Relaxed structures: P31c Ge3N4(10-10) on Pm-3m KMgF3(100)

2 cells of Ge3N4(10-10) on 6 of KMgF3(100), with [1-210] along [010]; the film is strained by −0.2% and −3.8% in the plane and +1.5% along its normal. The learned potential PET-MAD placed the film on the substrate, for up to three pairs of terminations. DFT then relaxed up to 6 Å on each side of the interface, with the rest of the substrate held and the rest of the film rigid, and the same atoms of each slab alone.

The interface (90 F, 72 Ge, 30 K, 30 Mg and 96 N atoms), relaxed in r2SCAN+rVV10:
318
Lattice="7.9 0 0 0 11.85 0 0 0 56" pbc="T T F"
F 1.966 0 7.486
F 5.916 0 7.486
F 3.947 1.976 7.486
F 7.897 1.976 7.486
F 1.966 3.949 7.486
F 5.916 3.949 7.486
F 3.947 5.926 7.486
F 7.897 5.926 7.486
F 1.966 7.9 7.486
F 5.916 7.9 7.486
F 3.947 9.876 7.486
F 7.897 9.876 7.486
Mg 1.971 1.976 7.595
Mg 5.921 1.976 7.595
Mg 1.971 5.926 7.595
Mg 5.921 5.926 7.595
Mg 1.971 9.876 7.595
Mg 5.921 9.876 7.595
F 1.974 1.975 9.534
F 5.924 1.975 9.534
K 3.947 3.949 9.479
K 7.897 3.949 9.479
F 1.974 5.925 9.534
F 5.924 5.925 9.534
K 3.947 7.899 9.479
K 7.897 7.899 9.479
F 1.974 9.875 9.534
F 5.924 9.875 9.534
K 3.947 11.849 9.479
K 7.897 11.849 9.479
F 1.971 0.001 11.508
F 5.921 0.001 11.508
Mg 1.976 1.976 11.515
F 3.948 1.974 11.507
Mg 5.926 1.976 11.515
F 7.898 1.974 11.507
F 1.971 3.95 11.508
F 5.921 3.95 11.508
Mg 1.976 5.926 11.515
F 3.948 5.925 11.507
Mg 5.926 5.926 11.515
F 7.898 5.925 11.507
F 1.971 7.901 11.508
F 5.921 7.901 11.508
Mg 1.976 9.876 11.515
F 3.948 9.874 11.507
Mg 5.926 9.876 11.515
F 7.898 9.874 11.507
K 0 0 13.496
K 3.95 0 13.496
F 1.975 1.975 13.496
F 5.925 1.975 13.496
K 0 3.95 13.496
K 3.95 3.95 13.496
F 1.975 5.925 13.496
F 5.925 5.925 13.496
K 0 7.9 13.496
K 3.95 7.9 13.496
F 1.975 9.875 13.496
F 5.925 9.875 13.496
F 1.975 0 15.471
F 5.925 0 15.471
F 0 1.975 15.471
Mg 1.975 1.975 15.471
F 3.95 1.975 15.471
Mg 5.925 1.975 15.471
F 1.975 3.95 15.471
F 5.925 3.95 15.471
F 0 5.925 15.471
Mg 1.975 5.925 15.471
F 3.95 5.925 15.471
Mg 5.925 5.925 15.471
F 1.975 7.9 15.471
F 5.925 7.9 15.471
F 0 9.875 15.471
Mg 1.975 9.875 15.471
F 3.95 9.875 15.471
Mg 5.925 9.875 15.471
K 0 0 17.446
K 3.95 0 17.446
F 1.975 1.975 17.446
F 5.925 1.975 17.446
K 0 3.95 17.446
K 3.95 3.95 17.446
F 1.975 5.925 17.446
F 5.925 5.925 17.446
K 0 7.9 17.446
K 3.95 7.9 17.446
F 1.975 9.875 17.446
F 5.925 9.875 17.446
F 1.975 0 19.421
F 5.925 0 19.421
F 0 1.975 19.421
Mg 1.975 1.975 19.421
F 3.95 1.975 19.421
Mg 5.925 1.975 19.421
F 1.975 3.95 19.421
F 5.925 3.95 19.421
F 0 5.925 19.421
Mg 1.975 5.925 19.421
F 3.95 5.925 19.421
Mg 5.925 5.925 19.421
F 1.975 7.9 19.421
F 5.925 7.9 19.421
F 0 9.875 19.421
Mg 1.975 9.875 19.421
F 3.95 9.875 19.421
Mg 5.925 9.875 19.421
K 3.951 0.004 21.418
K 7.899 0.005 21.416
F 1.977 1.964 21.357
F 5.924 1.961 21.398
K 3.955 3.946 21.427
K 7.899 3.947 21.403
F 1.974 5.96 21.425
F 5.925 6.02 21.412
K 0.042 7.894 21.422
K 3.907 7.896 21.444
F 1.975 9.842 21.432
F 5.921 9.8 21.414
F 0 1.962 23.301
Mg 1.995 1.983 23.297
F 3.953 1.958 23.302
F 1.956 3.954 23.271
F 5.965 3.994 23.335
F 1.97 11.838 23.313
Mg 5.909 1.988 23.412
Mg 5.906 5.93 23.357
F 1.966 7.891 23.435
Mg 5.909 9.867 23.352
F 5.94 11.81 23.418
Mg 2.006 5.904 23.451
F 3.989 5.939 23.467
F 7.854 5.959 23.485
F 7.851 9.844 23.488
Mg 1.99 9.871 23.454
F 3.987 9.877 23.493
F 5.941 7.904 23.725
F 1.97 1.992 25.201
F 5.918 2.054 25.321
K 0.154 3.775 25.318
K 0.206 0.197 25.387
F 1.923 5.792 25.376
K 0.192 7.862 25.426
F 1.919 9.947 25.383
K 3.705 0.165 25.539
K 3.669 3.69 25.934
F 5.985 5.252 25.935
F 5.963 10.617 26.064
K 3.351 7.855 26.188
Ge 6.104 5.338 27.729
Ge 6.062 11.142 27.782
N 6.363 1.077 28.028
N 6.335 7.133 27.991
N 1.433 1.774 28.147
N 1.411 7.696 28.201
N 7.059 4.013 28.444
Ge 7.688 2.189 28.502
N 4.405 5.506 28.453
N 4.364 11.408 28.462
Ge 7.688 8.155 28.595
N 7.095 9.937 28.552
N 3.859 2.614 28.816
N 3.842 8.53 28.866
Ge 4.894 1.227 29.157
Ge 4.897 7.164 29.196
Ge 2.146 2.287 29.744
Ge 4.072 4.191 29.686
Ge 4.048 10.12 29.713
Ge 2.142 8.21 29.792
Ge 7.085 4.176 30.324
Ge 7.087 10.106 30.402
N 7.895 2.528 30.463
N 2.459 4.03 30.48
N 0.012 8.455 30.536
N 2.447 9.954 30.516
N 5.404 1.207 30.928
N 5.395 4.202 30.943
N 5.416 7.127 30.947
N 0.029 5.609 30.966
N 5.383 10.122 30.962
N 0.025 11.551 31.001
N 2.575 1.035 31.093
N 2.581 6.945 31.108
Ge 7.109 1.238 31.521
Ge 1.747 5.345 31.499
Ge 7.121 7.138 31.536
Ge 1.744 11.292 31.508
Ge 4.058 1.275 32.129
Ge 4.06 7.198 32.139
Ge 5.075 4.227 32.715
Ge 5.069 10.154 32.727
N 4.141 2.743 33.215
N 4.194 5.721 33.206
N 4.141 8.668 33.215
N 4.194 11.646 33.206
N 1.495 5.044 33.315
N 1.495 10.969 33.315
N 7.154 1.141 33.37
N 7.154 7.066 33.37
N 6.607 4.08 33.691
N 6.607 10.005 33.691
Ge 7.757 5.45 34.009
Ge 7.757 11.375 34.009
Ge 2.872 5.447 34.449
Ge 2.872 11.373 34.449
Ge 6.822 2.485 34.57
Ge 6.822 8.41 34.57
Ge 3.806 2.489 35.009
Ge 3.806 8.414 35.009
N 2.654 1.118 35.325
N 2.654 7.043 35.325
N 3.207 4.105 35.65
N 3.207 10.03 35.65
N 5.445 2.081 35.703
N 5.445 8.006 35.703
N 0.244 2.759 35.814
N 0.194 5.703 35.803
N 0.244 8.684 35.814
N 0.194 11.628 35.803
Ge 1.134 1.266 36.321
Ge 1.134 7.191 36.321
Ge 0.127 4.243 36.882
Ge 0.127 10.168 36.882
Ge 5.673 2.446 37.49
Ge 3.15 4.237 37.481
Ge 5.673 8.371 37.49
Ge 3.15 10.162 37.481
N 6.475 4.067 37.801
N 6.475 9.992 37.801
N 1.456 1.269 38.118
N 3.987 2.735 38.098
N 1.456 4.231 38.116
N 3.986 5.698 38.136
N 1.456 7.194 38.118
N 3.987 8.66 38.098
N 1.456 10.156 38.116
N 3.986 11.623 38.136
N 6.477 1.105 38.435
N 6.477 7.03 38.435
Ge 5.672 5.41 38.744
Ge 5.672 11.335 38.744
Ge 3.149 1.275 38.753
Ge 3.149 7.2 38.753
Ge 0.129 1.281 39.353
Ge 0.129 7.206 39.353
Ge 1.134 4.229 39.913
Ge 1.134 10.154 39.913
N 0.191 2.743 40.43
N 0.244 5.721 40.421
N 0.191 8.668 40.43
N 0.244 11.646 40.421
N 5.445 5.044 40.53
N 5.445 10.969 40.53
N 3.204 1.141 40.585
N 3.204 7.066 40.585
N 2.657 4.08 40.906
N 2.657 10.005 40.906
Ge 3.807 5.45 41.224
Ge 3.807 11.375 41.224
Ge 6.822 5.447 41.664
Ge 6.822 11.373 41.664
Ge 2.872 2.485 41.785
Ge 2.872 8.41 41.785
Ge 7.756 2.489 42.224
Ge 7.756 8.414 42.224
N 6.604 1.118 42.541
N 6.604 7.043 42.541
N 1.495 2.081 42.918
N 7.157 4.105 42.865
N 1.495 8.006 42.918
N 7.157 10.03 42.865
N 4.194 2.759 43.029
N 4.144 5.703 43.018
N 4.194 8.684 43.029
N 4.144 11.628 43.018
Ge 5.07 1.266 43.505
Ge 5.07 7.191 43.505
Ge 4.068 4.236 44.102
Ge 4.068 10.161 44.102
Ge 1.734 2.413 44.727
Ge 7.106 4.204 44.717
Ge 1.734 8.338 44.727
Ge 7.106 10.129 44.717
N 2.545 4.023 45.066
N 2.545 9.948 45.066
N 0.013 2.661 45.242
N 0.013 8.586 45.242
N 5.382 1.225 45.269
N 5.404 4.153 45.316
N 5.382 7.15 45.269
N 5.404 10.078 45.316
N 2.446 1.089 45.722
N 0.006 5.514 45.73
N 2.446 7.014 45.722
N 0.006 11.439 45.73
Ge 7.075 1.215 45.851
Ge 7.075 7.14 45.851
Ge 2.132 5.254 46.422
Ge 2.132 11.179 46.422
Ge 4.056 1.229 46.525
Ge 4.056 7.154 46.525
Ge 4.887 4.216 47.097
Ge 4.887 10.141 47.097
N 3.817 5.571 47.339
N 3.817 11.496 47.339
N 7.057 1.04 47.742
N 4.423 2.528 47.742
N 7.057 6.965 47.742
N 4.423 8.453 47.742
Ge 7.722 5.194 47.773
Ge 7.722 11.119 47.773
N 1.426 4.605 47.961
N 1.426 10.53 47.961
N 6.338 4.156 48.284
N 6.338 10.081 48.284
Ge 6.09 2.343 48.515
Ge 6.09 8.268 48.515

The strained slab of P31c Ge3N4(10-10) alone (72 Ge and 96 N atoms), relaxed in r2SCAN+rVV10:
168
Lattice="7.9 0 0 0 11.85 0 0 0 34.56" pbc="T T F"
Ge 6.137 5.326 7.114
Ge 6.128 11.248 7.096
N 6.351 1.187 7.18
N 6.343 7.111 7.179
N 1.459 1.62 7.47
N 1.446 7.543 7.475
Ge 7.758 2.197 7.685
N 7.113 3.991 7.699
N 4.441 5.504 7.733
Ge 7.748 8.13 7.688
N 7.101 9.919 7.704
N 4.434 11.425 7.736
N 3.824 2.632 8.076
N 3.815 8.556 8.076
Ge 4.885 1.283 8.363
Ge 4.88 7.214 8.367
Ge 4.05 4.19 8.938
Ge 4.042 10.115 8.939
Ge 2.145 2.276 9.017
Ge 2.136 8.2 9.02
Ge 7.09 4.148 9.614
Ge 7.084 10.079 9.612
N 0.008 2.519 9.707
N 2.446 4.037 9.733
N 0.006 8.45 9.71
N 2.438 9.958 9.736
N 5.405 1.211 10.136
N 5.406 7.136 10.137
N 5.391 4.192 10.181
N 0.018 5.607 10.204
N 5.384 10.116 10.18
N 0.018 11.533 10.205
N 2.564 1.037 10.359
N 2.565 6.961 10.359
Ge 7.106 1.222 10.741
Ge 1.739 5.361 10.732
Ge 7.107 7.148 10.741
Ge 1.738 11.287 10.733
Ge 4.066 1.268 11.354
Ge 4.066 7.194 11.354
Ge 5.073 10.148 11.95
Ge 5.073 4.223 11.95
N 4.142 2.737 12.436
N 4.195 5.716 12.427
N 4.142 8.662 12.436
N 4.195 11.641 12.427
N 1.497 5.039 12.537
N 1.497 10.964 12.537
N 7.155 1.136 12.591
N 7.155 7.061 12.591
N 6.608 4.074 12.913
N 6.608 9.999 12.913
Ge 7.759 5.445 13.23
Ge 7.759 11.37 13.23
Ge 2.874 5.442 13.671
Ge 2.874 11.367 13.671
Ge 6.824 2.48 13.792
Ge 6.824 8.405 13.792
Ge 3.808 2.483 14.231
Ge 3.808 8.408 14.231
N 2.656 1.113 14.547
N 2.656 7.038 14.547
N 5.446 2.076 14.924
N 3.209 4.1 14.871
N 5.446 8.001 14.924
N 3.209 10.025 14.871
N 0.245 2.753 15.035
N 0.196 5.698 15.024
N 0.245 8.678 15.035
N 0.196 11.623 15.024
Ge 1.135 1.261 15.543
Ge 1.135 7.186 15.543
Ge 0.128 4.238 16.103
Ge 0.128 10.163 16.103
Ge 5.674 2.441 16.711
Ge 3.151 4.231 16.703
Ge 5.674 8.366 16.711
Ge 3.151 10.156 16.703
N 6.476 4.062 17.022
N 6.476 9.987 17.022
N 1.458 1.263 17.339
N 3.988 2.73 17.32
N 1.458 4.226 17.338
N 1.458 7.188 17.339
N 3.988 8.655 17.32
N 1.458 10.151 17.338
N 3.987 5.693 17.358
N 3.987 11.618 17.358
N 6.478 1.1 17.657
N 6.478 7.025 17.657
Ge 3.15 1.27 17.974
Ge 5.673 5.405 17.965
Ge 3.15 7.195 17.974
Ge 5.673 11.33 17.965
Ge 0.131 1.276 18.575
Ge 0.131 7.201 18.575
Ge 1.136 4.224 19.134
Ge 1.136 10.149 19.134
N 0.245 5.716 19.642
N 0.245 11.641 19.642
N 0.192 2.737 19.651
N 0.192 8.662 19.651
N 3.205 1.136 19.806
N 5.447 5.039 19.752
N 3.205 7.061 19.806
N 5.447 10.964 19.752
N 2.658 4.074 20.128
N 2.658 9.999 20.128
Ge 3.809 5.445 20.445
Ge 3.809 11.37 20.445
Ge 6.824 5.442 20.886
Ge 6.824 11.367 20.886
Ge 2.874 2.48 21.007
Ge 2.874 8.405 21.007
Ge 7.758 2.483 21.446
Ge 7.758 8.408 21.446
N 6.606 1.113 21.762
N 6.606 7.038 21.762
N 1.496 2.076 22.139
N 7.159 4.1 22.086
N 1.496 8.001 22.139
N 7.159 10.025 22.086
N 4.146 5.698 22.239
N 4.146 11.623 22.239
N 4.195 2.753 22.25
N 4.195 8.678 22.25
Ge 5.071 1.261 22.727
Ge 5.071 7.186 22.727
Ge 4.069 4.23 23.324
Ge 4.069 10.155 23.324
Ge 1.735 2.407 23.948
Ge 7.107 4.199 23.939
Ge 1.735 8.332 23.948
Ge 7.107 10.124 23.939
N 2.546 4.018 24.288
N 2.546 9.943 24.288
N 5.384 1.22 24.49
N 0.014 2.656 24.464
N 5.405 4.147 24.537
N 5.384 7.144 24.49
N 0.014 8.581 24.464
N 5.405 10.072 24.537
N 2.447 1.083 24.943
N 2.447 7.008 24.943
N 0.007 5.508 24.951
N 0.007 11.433 24.951
Ge 7.076 1.21 25.073
Ge 7.076 7.135 25.073
Ge 2.134 5.248 25.643
Ge 2.134 11.174 25.643
Ge 4.057 1.224 25.747
Ge 4.057 7.148 25.747
Ge 4.889 4.211 26.318
Ge 4.889 10.136 26.318
N 3.818 5.566 26.561
N 3.818 11.491 26.561
N 7.059 1.035 26.963
N 4.424 2.523 26.964
Ge 7.724 5.189 26.994
N 7.059 6.96 26.963
N 4.424 8.448 26.964
Ge 7.724 11.114 26.994
N 1.427 4.6 27.183
N 1.427 10.525 27.183
N 6.339 4.151 27.505
N 6.339 10.076 27.505
Ge 6.091 2.338 27.737
Ge 6.091 8.263 27.737

The interface (90 F, 72 Ge, 30 K, 30 Mg and 96 N atoms), relaxed in r2SCAN+rVV10:
318
Lattice="7.9 0 0 0 11.85 0 0 0 53.76" pbc="T T F"
F 1.971 1.975 6.639
F 5.921 1.975 6.639
F 1.971 5.925 6.639
F 5.921 5.925 6.639
F 1.971 9.875 6.639
F 5.921 9.875 6.639
K 3.949 -0.001 6.714
K 7.899 -0.001 6.714
K 3.949 3.949 6.714
K 7.899 3.949 6.714
K 3.949 7.899 6.714
K 7.899 7.899 6.714
F 1.974 0 8.634
F 5.924 0 8.634
Mg 1.972 1.975 8.618
F 3.948 1.975 8.633
Mg 5.922 1.975 8.618
F 7.898 1.975 8.633
F 1.974 3.95 8.634
F 5.924 3.95 8.634
Mg 1.972 5.925 8.618
F 3.948 5.925 8.633
Mg 5.922 5.925 8.618
F 7.898 5.925 8.633
F 1.974 7.9 8.634
F 5.924 7.9 8.634
Mg 1.972 9.875 8.618
F 3.948 9.875 8.633
Mg 5.922 9.875 8.618
F 7.898 9.875 8.633
F 1.973 1.975 10.611
F 5.923 1.975 10.611
K 3.947 3.946 10.622
K 7.897 3.946 10.622
F 1.973 5.925 10.611
F 5.923 5.925 10.611
K 3.947 7.896 10.622
K 7.897 7.896 10.622
F 1.973 9.875 10.611
F 5.923 9.875 10.611
K 3.947 11.846 10.622
K 7.897 11.846 10.622
F 1.975 0 12.597
F 5.925 0 12.597
F 0 1.975 12.597
Mg 1.975 1.975 12.597
F 3.95 1.975 12.597
Mg 5.925 1.975 12.597
F 1.975 3.95 12.597
F 5.925 3.95 12.597
F 0 5.925 12.597
Mg 1.975 5.925 12.597
F 3.95 5.925 12.597
Mg 5.925 5.925 12.597
F 1.975 7.9 12.597
F 5.925 7.9 12.597
F 0 9.875 12.597
Mg 1.975 9.875 12.597
F 3.95 9.875 12.597
Mg 5.925 9.875 12.597
K 0 0 14.572
K 3.95 0 14.572
F 1.975 1.975 14.572
F 5.925 1.975 14.572
K 0 3.95 14.572
K 3.95 3.95 14.572
F 1.975 5.925 14.572
F 5.925 5.925 14.572
K 0 7.9 14.572
K 3.95 7.9 14.572
F 1.975 9.875 14.572
F 5.925 9.875 14.572
F 1.975 0 16.546
F 5.925 0 16.546
F 0 1.975 16.546
Mg 1.975 1.975 16.546
F 3.95 1.975 16.546
Mg 5.925 1.975 16.546
F 1.975 3.95 16.546
F 5.925 3.95 16.546
F 0 5.925 16.546
Mg 1.975 5.925 16.546
F 3.95 5.925 16.546
Mg 5.925 5.925 16.546
F 1.975 7.9 16.546
F 5.925 7.9 16.546
F 0 9.875 16.546
Mg 1.975 9.875 16.546
F 3.95 9.875 16.546
Mg 5.925 9.875 16.546
K 0 0 18.521
K 3.95 0 18.521
F 1.975 1.975 18.521
F 5.925 1.975 18.521
K 0 3.95 18.521
K 3.95 3.95 18.521
F 1.975 5.925 18.521
F 5.925 5.925 18.521
K 0 7.9 18.521
K 3.95 7.9 18.521
F 1.975 9.875 18.521
F 5.925 9.875 18.521
F 3.924 5.933 20.411
F 1.989 0.003 20.537
F 0.023 1.967 20.491
Mg 1.994 1.965 20.509
F 3.969 1.965 20.518
Mg 5.948 1.96 20.521
F 1.968 3.939 20.503
F 5.927 3.941 20.496
Mg 1.962 5.921 20.471
Mg 5.888 5.922 20.475
F 7.873 5.92 20.544
F 1.948 7.916 20.531
F 5.927 7.907 20.501
F 3.956 9.873 20.492
Mg 5.923 9.886 20.528
F 5.939 11.845 20.508
F 0.011 9.893 20.576
Mg 1.994 9.896 20.56
K 3.995 3.865 22.435
F 2.038 5.91 22.415
F 5.658 5.911 22.423
K 7.828 7.947 22.402
K 0.004 0.056 22.533
F 2.019 1.975 22.521
F 6.038 1.951 22.518
K 7.835 3.851 22.459
K 3.92 7.958 22.451
F 5.841 9.875 22.545
K 4.075 0.024 22.553
F 2.152 9.924 22.625
F 7.704 5.884 24.142
F 0.063 9.93 24.171
F 4.058 1.968 24.313
Mg 1.624 5.943 24.258
Mg 5.849 5.913 24.333
F 5.839 7.833 24.327
F 5.789 4.012 24.432
F 1.862 7.808 24.356
F 0.185 1.952 24.466
Mg 2.105 2.246 24.479
F 2.041 4.125 24.464
Mg 6.163 9.814 24.607
F 5.932 11.778 24.599
Mg 6.099 1.968 24.744
F 3.734 6.049 24.748
Mg 1.81 9.654 24.716
F 2.369 11.683 24.756
F 4.02 9.611 24.872
Ge 2.725 0.209 26.507
Ge 3.169 6.161 26.532
N 2.898 2.037 26.606
Ge 4.44 9.235 26.698
N 6.171 9.027 26.85
N 5.951 2.358 26.862
N 1.343 6.29 26.952
N 3.379 7.852 26.966
N 1.103 9.544 26.967
Ge 4.354 2.973 27.139
N 1.036 0.429 27.177
N 3.99 4.791 27.211
N 3.854 10.896 27.2
N 0.469 3.434 27.444
Ge 1.678 8.043 27.694
Ge 1.491 2.071 27.855
Ge 0.78 5.036 28.217
Ge 0.752 10.819 28.203
Ge 6.713 3.091 28.382
Ge 6.331 9.122 28.68
N 7.041 4.902 29.025
N 4.641 3.283 29.14
Ge 3.81 4.924 29.058
Ge 3.761 10.873 29.052
N 7.131 10.704 29.174
N 4.644 9.334 29.42
N 2.072 4.995 29.54
N 2.044 7.955 29.512
N 4.633 0.47 29.62
N 2.116 2.034 29.574
N 4.596 6.415 29.63
N 2.046 10.888 29.55
N 7.187 1.828 29.703
N 7.139 7.771 29.675
Ge 6.364 0.227 30.118
Ge 6.326 6.166 30.114
Ge 3.747 7.941 30.144
Ge 3.824 1.996 30.151
Ge 0.718 8.002 30.731
Ge 0.755 2.063 30.758
Ge 1.736 5.016 31.316
Ge 1.735 10.939 31.319
N 0.858 0.586 31.817
N 0.805 3.532 31.825
N 0.858 6.511 31.817
N 0.805 9.457 31.825
N 6.06 5.834 31.926
N 6.06 11.759 31.926
N 3.819 1.93 31.98
N 3.819 7.855 31.98
N 3.271 4.869 32.302
N 3.271 10.794 32.302
Ge 4.422 0.315 32.62
Ge 4.422 6.24 32.62
Ge 7.437 0.312 33.06
Ge 7.437 6.237 33.06
Ge 3.487 3.274 33.181
Ge 3.487 9.199 33.181
Ge 0.471 3.278 33.62
Ge 0.471 9.203 33.62
N 7.219 1.908 33.936
N 7.219 7.833 33.936
N 2.109 2.871 34.313
N 7.772 4.894 34.26
N 2.109 8.796 34.313
N 7.772 10.819 34.26
N 4.759 0.567 34.414
N 4.808 3.548 34.425
N 4.759 6.492 34.414
N 4.808 9.473 34.425
Ge 5.699 2.055 34.932
Ge 5.699 7.981 34.932
Ge 4.692 5.033 35.493
Ge 4.692 10.958 35.493
Ge 2.337 3.236 36.101
Ge 7.715 5.026 36.092
Ge 2.337 9.161 36.101
Ge 7.715 10.951 36.092
N 3.14 4.857 36.411
N 3.14 10.782 36.411
N 0.65 0.563 36.747
N 6.021 2.058 36.729
N 0.652 3.525 36.709
N 6.021 5.021 36.727
N 0.65 6.488 36.747
N 6.021 7.983 36.729
N 0.652 9.45 36.709
N 6.021 10.946 36.727
N 3.141 1.894 37.046
N 3.141 7.819 37.046
Ge 2.337 0.275 37.354
Ge 7.714 2.065 37.364
Ge 2.337 6.2 37.354
Ge 7.714 7.99 37.364
Ge 4.694 2.071 37.964
Ge 4.694 7.996 37.964
Ge 5.699 5.019 38.524
Ge 5.699 10.944 38.524
N 4.808 0.586 39.032
N 4.755 3.532 39.04
N 4.808 6.511 39.032
N 4.755 9.457 39.04
N 2.11 5.834 39.141
N 2.11 11.759 39.141
N 7.769 1.93 39.195
N 7.769 7.855 39.195
N 7.221 4.869 39.517
N 7.221 10.794 39.517
Ge 0.472 0.315 39.835
Ge 0.472 6.24 39.835
Ge 3.487 0.312 40.275
Ge 3.487 6.237 40.275
Ge 7.437 3.274 40.396
Ge 7.437 9.199 40.396
Ge 4.421 3.278 40.835
Ge 4.421 9.203 40.835
N 3.269 1.908 41.151
N 3.269 7.833 41.151
N 6.059 2.871 41.528
N 3.822 4.894 41.476
N 6.059 8.796 41.528
N 3.822 10.819 41.476
N 0.809 0.567 41.629
N 0.858 3.548 41.64
N 0.809 6.492 41.629
N 0.858 9.473 41.64
Ge 1.735 2.056 42.116
Ge 1.735 7.981 42.116
Ge 0.732 5.025 42.713
Ge 0.732 10.95 42.713
Ge 6.298 3.202 43.337
Ge 3.77 4.993 43.328
Ge 6.298 9.127 43.337
Ge 3.77 10.918 43.328
N 7.11 4.813 43.677
N 7.11 10.738 43.677
N 2.047 2.014 43.879
N 4.577 3.451 43.853
N 2.069 4.942 43.926
N 2.047 7.939 43.879
N 4.577 9.376 43.853
N 2.069 10.867 43.926
N 4.571 0.378 44.34
N 7.01 1.878 44.332
N 4.571 6.303 44.34
N 7.01 7.803 44.332
Ge 3.739 2.005 44.462
Ge 3.739 7.93 44.462
Ge 6.697 0.118 45.032
Ge 6.697 6.043 45.032
Ge 0.721 2.018 45.136
Ge 0.721 7.943 45.136
Ge 1.552 5.006 45.708
Ge 1.552 10.931 45.708
N 0.482 0.436 45.95
N 0.482 6.361 45.95
Ge 4.387 0.058 46.383
N 3.722 1.83 46.352
N 1.087 3.317 46.353
Ge 4.387 5.983 46.383
N 3.722 7.755 46.352
N 1.087 9.242 46.353
N 5.99 5.395 46.572
N 5.99 11.32 46.572
N 3.002 4.946 46.895
N 3.002 10.871 46.895
Ge 2.754 3.133 47.126
Ge 2.754 9.058 47.126
